Relaxed structures: Cmcm YGe3(001) on F-43m BAs(111)A

3 cells of YGe3(001) on 12 of BAs(111)A, with [310] along [2-1-1]; the film is strained by −2.4% and −3.6% in the plane and +2.1% along its normal. The learned potential PET-MAD placed the film on the substrate, for up to three pairs of terminations. DFT then relaxed up to 6 Å on each side of the interface, with the rest of the substrate held and the rest of the film rigid, and the same atoms of each slab alone.

The interface (96 As, 96 B, 54 Ge and 18 Y atoms), relaxed in r2SCAN+rVV10:
264
Lattice="10.1409 5.8548 0 -10.1409 5.8548 0 0 0 46.08" pbc="T T F"
As -1.716 1.001 6.538
As -3.377 3.866 6.539
As 3.383 3.866 6.539
As -8.412 6.844 6.538
As -1.651 6.844 6.538
As 5.11 6.844 6.538
As -5.096 6.856 6.538
As 1.665 6.856 6.538
As 0.003 9.721 6.539
B -3.379 1.95 7.528
B -6.759 7.805 7.528
B 0.002 7.805 7.528
B 0.006 1.071 7.709
B -9.21 5.318 7.712
B -4.308 5.317 7.71
B -2.45 5.318 7.712
B 2.452 5.317 7.71
B 4.311 5.318 7.712
B -3.374 6.926 7.709
B 3.386 6.926 7.709
B -0.928 11.172 7.71
As 0.001 1.909 9.598
As 3.379 1.951 9.572
As -8.487 4.903 9.598
As -5.032 4.901 9.598
As -1.727 4.903 9.598
As 1.728 4.901 9.598
As 5.034 4.903 9.598
As 8.489 4.901 9.598
As -3.379 7.764 9.598
As -0.001 7.806 9.572
As 3.381 7.764 9.598
As 6.76 7.806 9.572
B -1.696 2.924 10.256
B 1.695 2.923 10.257
B 5.065 2.924 10.256
B -6.761 5.858 10.256
B 0 5.858 10.256
B 6.76 5.858 10.256
B -1.685 8.778 10.257
B 1.685 8.778 10.256
B 5.075 8.778 10.257
B 0 0 10.411
B -3.38 5.855 10.411
B 3.38 5.855 10.411
As 0 0 12.372
As -5.07 2.927 12.372
As -1.69 2.927 12.372
As 1.69 2.927 12.372
As 5.07 2.927 12.372
As -6.761 5.855 12.372
As -3.38 5.855 12.372
As 0 5.855 12.372
As 3.38 5.855 12.372
As 6.761 5.855 12.372
As -1.69 8.782 12.372
As 1.69 8.782 12.372
B -1.69 0.976 13.062
B 1.69 0.976 13.062
B -6.761 3.903 13.062
B -3.38 3.903 13.062
B 0 3.903 13.062
B 3.38 3.903 13.062
B 6.761 3.903 13.062
B -5.07 6.831 13.062
B -1.69 6.831 13.062
B 1.69 6.831 13.062
B 5.07 6.831 13.062
B 0 9.758 13.062
As -1.69 0.976 15.132
As 1.69 0.976 15.132
As -6.761 3.903 15.132
As -3.38 3.903 15.132
As 0 3.903 15.132
As 3.38 3.903 15.132
As 6.761 3.903 15.132
As -5.07 6.831 15.132
As -1.69 6.831 15.132
As 1.69 6.831 15.132
As 5.07 6.831 15.132
As 0 9.758 15.132
B -3.38 1.952 15.822
B 0 1.952 15.822
B 3.38 1.952 15.822
B -8.451 4.879 15.822
B -5.07 4.879 15.822
B -1.69 4.879 15.822
B 1.69 4.879 15.822
B 5.07 4.879 15.822
B 8.451 4.879 15.822
B -3.38 7.806 15.822
B 0 7.806 15.822
B 3.38 7.806 15.822
As -3.38 1.952 17.892
As 0 1.952 17.892
As 3.38 1.952 17.892
As -8.451 4.879 17.892
As -5.07 4.879 17.892
As -1.69 4.879 17.892
As 1.69 4.879 17.892
As 5.07 4.879 17.892
As 8.451 4.879 17.892
As -3.38 7.806 17.892
As 0 7.806 17.892
As 3.38 7.806 17.892
B 0 0 18.582
B -5.07 2.927 18.582
B -1.69 2.927 18.582
B 1.69 2.927 18.582
B 5.07 2.927 18.582
B -6.761 5.855 18.582
B -3.38 5.855 18.582
B 0 5.855 18.582
B 3.38 5.855 18.582
B 6.761 5.855 18.582
B -1.69 8.782 18.582
B 1.69 8.782 18.582
As 0 0 20.652
As -5.07 2.927 20.652
As -1.69 2.927 20.652
As 1.69 2.927 20.652
As 5.07 2.927 20.652
As -6.761 5.855 20.652
As -3.38 5.855 20.652
As 0 5.855 20.652
As 3.38 5.855 20.652
As 6.761 5.855 20.652
As -1.69 8.782 20.652
As 1.69 8.782 20.652
B -1.69 0.976 21.342
B 1.69 0.976 21.342
B -6.761 3.903 21.342
B -3.38 3.903 21.342
B 0 3.903 21.342
B 3.38 3.903 21.342
B 6.761 3.903 21.342
B -5.07 6.831 21.342
B -1.69 6.831 21.342
B 1.69 6.831 21.342
B 5.07 6.831 21.342
B 0 9.758 21.342
As -1.687 0.983 23.415
As -3.379 3.891 23.406
As 0.011 3.901 23.397
As 3.381 3.901 23.43
As 6.757 3.908 23.394
As -8.454 6.827 23.418
As -5.072 6.838 23.384
As -1.685 6.834 23.412
As 1.698 6.848 23.424
As -0.004 9.747 23.416
As 3.381 9.747 23.405
As 5.063 6.832 23.456
B -5.075 4.885 24.035
B 0.005 1.961 24.122
B -1.677 4.868 24.055
B 1.688 4.902 24.066
B 5.08 4.871 24.128
B 8.439 4.882 24.064
B -6.759 7.793 24.094
B -3.389 7.819 24.054
B 0.01 7.796 24.131
B 6.761 7.793 24.125
B 1.696 10.716 24.081
B 3.376 7.818 24.174
As -1.678 4.848 26.11
As -5.066 4.91 26.071
As 1.698 4.895 26.13
As -3.353 7.843 26.106
As -1.699 10.684 26.111
As 1.705 10.707 26.147
As 0.022 1.976 26.217
As -6.764 7.787 26.169
As 6.765 7.791 26.222
As 5.075 4.846 26.271
As -0.043 7.799 26.25
As 3.406 7.829 26.343
B -3.359 5.882 26.668
B -0.004 11.686 26.721
B 1.739 2.98 26.829
B -1.698 2.912 26.884
B -4.992 3.031 26.905
B -6.762 5.827 26.854
B -0.024 5.806 26.906
B 3.371 5.816 26.94
B -5.07 8.686 26.919
B -1.713 8.792 26.877
B 6.83 5.821 26.961
B 1.632 8.793 26.987
As -3.237 6.014 28.709
As -0.138 11.399 28.716
Ge 2.132 3.518 28.84
Ge -4.529 3.766 28.932
Ge -1.907 3.142 28.992
Ge -0.776 5.47 29.014
Ge -6.431 5.716 28.965
Y 1.788 6.549 29.045
Ge -4.96 7.84 28.989
Ge 7.534 6.09 29.054
Ge 1.54 9.524 29.108
Y 4.856 4.722 29.205
As 4.41 7.486 29.518
Y -1.811 8.482 29.459
Ge 1.03 1.633 29.819
Ge -0.728 2.573 31.314
Ge 3.961 2.671 31.337
Ge 7.061 4.508 31.267
Ge 0.471 4.723 31.314
Ge -7.442 6.42 31.302
Ge 0.468 8.292 31.256
Y 6.642 7.589 31.361
Y 3.359 9.469 31.358
Ge 3.67 6.284 31.472
Ge -2.882 6.605 31.542
Y -0.129 11.38 31.575
Ge -4.081 4.535 31.856
Ge 2.192 3.674 33.22
Ge -1.166 5.658 33.23
Ge -4.559 7.616 33.233
Y 4.976 4.585 33.384
Ge 7.843 5.758 33.404
Y 1.577 6.549 33.393
Ge 4.509 7.682 33.407
Y -1.764 8.536 33.36
Ge 1.183 9.62 33.398
Ge 0.979 1.59 33.51
Ge -2.359 3.543 33.495
Ge -5.792 5.521 33.501
Ge -0.731 2.517 35.208
Ge -4.112 4.468 35.208
Ge -7.492 6.42 35.208
Ge 3.861 2.666 35.335
Ge 0.48 4.618 35.335
Ge -2.9 6.569 35.335
Ge 7.11 4.39 35.391
Ge 3.73 6.341 35.391
Y 6.639 7.478 35.431
Ge 0.349 8.293 35.391
Y 3.259 9.429 35.431
Y -0.121 11.381 35.431
Ge 2.175 3.642 37.299
Ge -1.206 5.593 37.299
Ge -4.586 7.545 37.299
Y 4.952 4.555 37.448
Ge 7.835 5.648 37.419
Y 1.572 6.506 37.448
Ge 4.454 7.6 37.419
Y -1.808 8.458 37.448
Ge 1.074 9.551 37.419
Ge 0.953 1.549 37.587
Ge -2.428 3.501 37.587
Ge -5.808 5.452 37.587
Ge 3.78 2.511 39.107
Ge 0.4 4.463 39.107
Ge -2.98 6.414 39.107
Ge -0.801 2.404 39.37
Ge -4.181 4.356 39.37
Ge -7.561 6.308 39.37
Y 6.571 7.362 39.437
Y 3.191 9.314 39.437
Y -0.19 11.265 39.437
Ge 7.163 4.485 39.525
Ge 3.783 6.436 39.525
Ge 0.402 8.388 39.525

The strained slab of Cmcm YGe3(001) alone (54 Ge and 18 Y atoms), relaxed in r2SCAN+rVV10:
72
Lattice="10.1409 5.8548 0 -10.1409 5.8548 0 0 0 24" pbc="T T F"
Y 5.065 4.694 6.945
Ge 7.839 5.611 6.899
Y 1.685 6.646 6.945
Ge 4.458 7.562 6.899
Y -1.695 8.598 6.945
Ge 1.078 9.514 6.899
Ge 2.278 3.768 7.09
Ge -1.102 5.72 7.09
Ge -4.482 7.671 7.091
Ge 1.052 1.673 7.179
Ge -2.328 3.624 7.179
Ge -5.708 5.576 7.178
Ge 3.932 2.701 8.856
Ge 0.552 4.653 8.856
Ge -2.829 6.605 8.856
Y 6.668 7.497 8.941
Y 3.287 9.449 8.941
Y -0.093 11.401 8.941
Ge -0.702 2.545 8.975
Ge 7.157 4.426 8.98
Ge -4.082 4.496 8.975
Ge -7.462 6.448 8.975
Ge 3.777 6.378 8.98
Ge 0.396 8.329 8.98
Ge 1.002 1.583 11.026
Ge -2.379 3.534 11.026
Y 4.996 4.595 10.98
Ge -5.759 5.486 11.026
Ge 7.917 5.758 10.998
Y 1.616 6.547 10.98
Ge 4.536 7.709 10.998
Y -1.765 8.498 10.98
Ge 1.156 9.661 10.998
Ge 2.208 3.694 11.067
Ge -1.173 5.646 11.067
Ge -4.553 7.597 11.067
Ge -0.716 2.513 12.797
Ge -4.097 4.465 12.797
Ge -7.477 6.417 12.797
Ge 3.875 2.663 12.923
Ge 0.495 4.614 12.923
Ge -2.885 6.566 12.923
Ge 7.125 4.386 12.98
Ge 3.744 6.338 12.98
Y 6.654 7.474 13.02
Ge 0.364 8.289 12.98
Y 3.274 9.426 13.02
Y -0.106 11.378 13.02
Ge 2.189 3.638 14.888
Ge -1.191 5.59 14.888
Ge -4.571 7.542 14.888
Y 4.967 4.551 15.037
Ge 7.849 5.645 15.008
Y 1.587 6.503 15.037
Ge 4.469 7.596 15.008
Y -1.793 8.455 15.037
Ge 1.089 9.548 15.008
Ge 0.967 1.546 15.176
Ge -2.413 3.498 15.176
Ge -5.793 5.449 15.176
Ge 3.795 2.508 16.696
Ge 0.415 4.459 16.696
Ge -2.965 6.411 16.696
Ge -0.786 2.401 16.959
Ge -4.166 4.353 16.959
Ge -7.546 6.304 16.959
Y 6.586 7.359 17.025
Y 3.205 9.31 17.025
Y -0.175 11.262 17.025
Ge 7.178 4.481 17.114
Ge 3.797 6.433 17.114
Ge 0.417 8.384 17.114

The interface (96 As, 96 B, 54 Ge and 18 Y atoms), relaxed in r2SCAN+rVV10:
264
Lattice="10.1409 5.8548 0 -10.1409 5.8548 0 0 0 46.08" pbc="T T F"
B -0.001 1.955 6.644
B -3.381 7.81 6.644
B 3.38 7.81 6.644
As -3.376 3.907 7.112
As 3.384 3.907 7.112
As 0.004 9.762 7.112
As -1.651 0.999 7.393
As 1.657 1.001 7.398
As 0.003 3.866 7.4
As -5.031 6.854 7.393
As -1.723 6.856 7.398
As 1.73 6.854 7.393
As 5.038 6.856 7.398
As -3.378 9.721 7.4
As 3.383 9.721 7.4
B -3.377 2.045 7.995
B 3.383 2.045 7.995
B -4.987 4.835 7.994
B -1.767 4.836 7.995
B 1.773 4.835 7.994
B 4.994 4.836 7.995
B 0.003 7.9 7.995
B -1.607 10.69 7.994
B 1.613 10.69 7.995
B 0.006 1.957 8.397
B -3.374 7.812 8.397
B 3.386 7.812 8.397
As -3.377 1.963 10.126
As 3.384 1.963 10.126
As -5.061 4.877 10.126
As -1.695 4.878 10.127
As 1.699 4.877 10.126
As 5.066 4.878 10.127
As 0.004 7.818 10.126
As -1.681 10.732 10.126
As 1.685 10.733 10.127
As 0.002 1.953 10.336
As -3.379 7.808 10.336
As 3.382 7.808 10.336
B -6.759 5.855 10.828
B 0.001 5.855 10.828
B 6.762 5.855 10.828
B -5.045 2.942 10.873
B -1.713 2.944 10.874
B 1.716 2.942 10.873
B 5.047 2.944 10.874
B -3.379 5.826 10.874
B 3.382 5.826 10.874
B -1.664 8.797 10.873
B 1.667 8.799 10.874
B 0.002 11.681 10.874
As 0 0 12.931
As -5.07 2.927 12.931
As -1.69 2.927 12.931
As 1.69 2.927 12.931
As 5.07 2.927 12.931
As -6.761 5.855 12.931
As -3.38 5.855 12.931
As 0 5.855 12.931
As 3.38 5.855 12.931
As 6.761 5.855 12.931
As -1.69 8.782 12.931
As 1.69 8.782 12.931
B -1.69 0.976 13.621
B 1.69 0.976 13.621
B -6.761 3.903 13.621
B -3.38 3.903 13.621
B 0 3.903 13.621
B 3.38 3.903 13.621
B 6.761 3.903 13.621
B -5.07 6.831 13.621
B -1.69 6.831 13.621
B 1.69 6.831 13.621
B 5.07 6.831 13.621
B 0 9.758 13.621
As -1.69 0.976 15.691
As 1.69 0.976 15.691
As -6.761 3.903 15.691
As -3.38 3.903 15.691
As 0 3.903 15.691
As 3.38 3.903 15.691
As 6.761 3.903 15.691
As -5.07 6.831 15.691
As -1.69 6.831 15.691
As 1.69 6.831 15.691
As 5.07 6.831 15.691
As 0 9.758 15.691
B -3.38 1.952 16.381
B 0 1.952 16.381
B 3.38 1.952 16.381
B -8.451 4.879 16.381
B -5.07 4.879 16.381
B -1.69 4.879 16.381
B 1.69 4.879 16.381
B 5.07 4.879 16.381
B 8.451 4.879 16.381
B -3.38 7.806 16.381
B 0 7.806 16.381
B 3.38 7.806 16.381
As -3.38 1.952 18.451
As 0 1.952 18.451
As 3.38 1.952 18.451
As -8.451 4.879 18.451
As -5.07 4.879 18.451
As -1.69 4.879 18.451
As 1.69 4.879 18.451
As 5.07 4.879 18.451
As 8.451 4.879 18.451
As -3.38 7.806 18.451
As 0 7.806 18.451
As 3.38 7.806 18.451
B 0 0 19.141
B -5.07 2.927 19.141
B -1.69 2.927 19.141
B 1.69 2.927 19.141
B 5.07 2.927 19.141
B -6.761 5.855 19.141
B -3.38 5.855 19.141
B 0 5.855 19.141
B 3.38 5.855 19.141
B 6.761 5.855 19.141
B -1.69 8.782 19.141
B 1.69 8.782 19.141
As 0 0 21.211
As -5.07 2.927 21.211
As -1.69 2.927 21.211
As 1.69 2.927 21.211
As 5.07 2.927 21.211
As -6.761 5.855 21.211
As -3.38 5.855 21.211
As 0 5.855 21.211
As 3.38 5.855 21.211
As 6.761 5.855 21.211
As -1.69 8.782 21.211
As 1.69 8.782 21.211
B -1.69 0.976 21.901
B 1.69 0.976 21.901
B -6.761 3.903 21.901
B -3.38 3.903 21.901
B 0 3.903 21.901
B 3.38 3.903 21.901
B 6.761 3.903 21.901
B -5.07 6.831 21.901
B -1.69 6.831 21.901
B 1.69 6.831 21.901
B 5.07 6.831 21.901
B 0 9.758 21.901
As -3.377 3.907 23.946
As -1.672 0.971 23.972
As 1.685 0.983 23.976
As -6.754 3.912 23.976
As -0.007 3.899 23.977
As 3.369 3.911 23.982
As -5.06 6.829 23.957
As -1.678 6.824 23.958
As 1.688 6.833 23.96
As 5.072 6.816 23.956
As -3.367 9.757 24.001
As 0.004 9.776 23.98
B -3.373 1.951 24.576
B -5.054 4.885 24.647
B -1.696 4.871 24.65
B -6.75 7.805 24.64
B -3.365 7.783 24.634
B 0.01 7.818 24.631
B 3.387 7.797 24.624
B -0.008 1.962 24.7
B -8.444 4.897 24.671
B 1.661 4.895 24.666
B 5.059 4.87 24.67
B 8.47 4.895 24.723
As 6.75 7.791 26.621
As 5.087 4.83 26.741
As -1.776 4.862 26.712
As -8.505 4.974 26.729
As -3.372 7.708 26.7
As -6.744 7.806 26.717
As -0.002 7.838 26.707
As 3.331 7.844 26.714
As 0.025 1.821 26.805
As -5.037 4.912 26.755
As 1.596 4.857 26.756
As 8.455 4.929 26.92
B -5.106 2.95 27.01
B -1.762 8.793 27.11
B -1.769 2.919 27.443
B 1.682 2.913 27.41
B -6.791 5.824 27.445
B -0.145 5.888 27.434
B 6.684 5.887 27.411
B -4.979 8.747 27.436
B 1.673 8.865 27.391
Ge 3.337 5.816 28.156
Y -3.392 5.901 28.997
Y 0.091 3.775 29.253
Ge 6.358 6.508 29.393
Ge -0.432 6.735 29.412
Ge 2.281 8.88 29.399
Ge -4.147 8.958 29.418
Ge -0.672 10.614 29.433
Y 3.199 2.051 29.501
Ge -2.704 2.869 29.479
Ge -6.431 5.05 29.49
Ge 0.507 0.961 29.83
Ge 4.334 7.642 30.68
Ge -4.592 3.939 31.129
Y -1.826 8.616 31.237
Ge -1.366 5.418 31.323
Ge -1.246 1.96 31.388
Y 4.875 4.838 31.435
Ge 7.714 5.635 31.359
Ge -7.931 5.818 31.441
Y 1.643 6.709 31.385
Ge -4.756 7.468 31.355
Ge 2.057 3.738 31.457
Ge 0.964 9.552 31.475
Y -3.492 5.748 33.332
Ge -0.582 6.879 33.322
Ge -3.956 8.863 33.348
Ge 0.485 0.951 33.4
Ge -2.901 2.897 33.371
Y -0.106 3.809 33.426
Ge -6.248 4.838 33.363
Ge 2.781 4.959 33.432
Ge 6.064 6.632 33.442
Y -6.876 7.731 33.416
Ge 2.628 8.621 33.444
Ge -0.743 10.541 33.425
Ge 7.698 5.634 35.189
Ge 4.318 7.586 35.189
Ge 0.938 9.537 35.189
Ge -1.231 1.88 35.316
Ge -4.611 3.832 35.316
Ge -7.992 5.783 35.316
Ge 2.018 3.604 35.372
Y 4.928 4.74 35.412
Ge -1.362 5.555 35.372
Y 1.548 6.692 35.412
Ge -4.742 7.507 35.372
Y -1.833 8.644 35.412
Ge 0.463 0.904 37.281
Ge -2.917 2.856 37.281
Ge -6.298 4.808 37.281
Y -0.139 3.769 37.43
Ge 2.743 4.862 37.4
Y -3.52 5.721 37.43
Ge -0.637 6.814 37.4
Y -6.9 7.672 37.43
Ge -4.018 8.765 37.4
Ge 6.002 6.618 37.568
Ge 2.621 8.57 37.568
Ge -0.759 10.522 37.568
Ge -1.311 1.725 39.088
Ge -4.692 3.677 39.088
Ge -8.072 5.628 39.088
Y 4.859 4.625 39.418
Ge 7.629 5.522 39.351
Y 1.479 6.576 39.418
Ge 4.248 7.473 39.351
Y -1.901 8.528 39.418
Ge 0.868 9.425 39.351
Ge 2.071 3.699 39.506
Ge -1.309 5.651 39.506
Ge -4.689 7.602 39.506
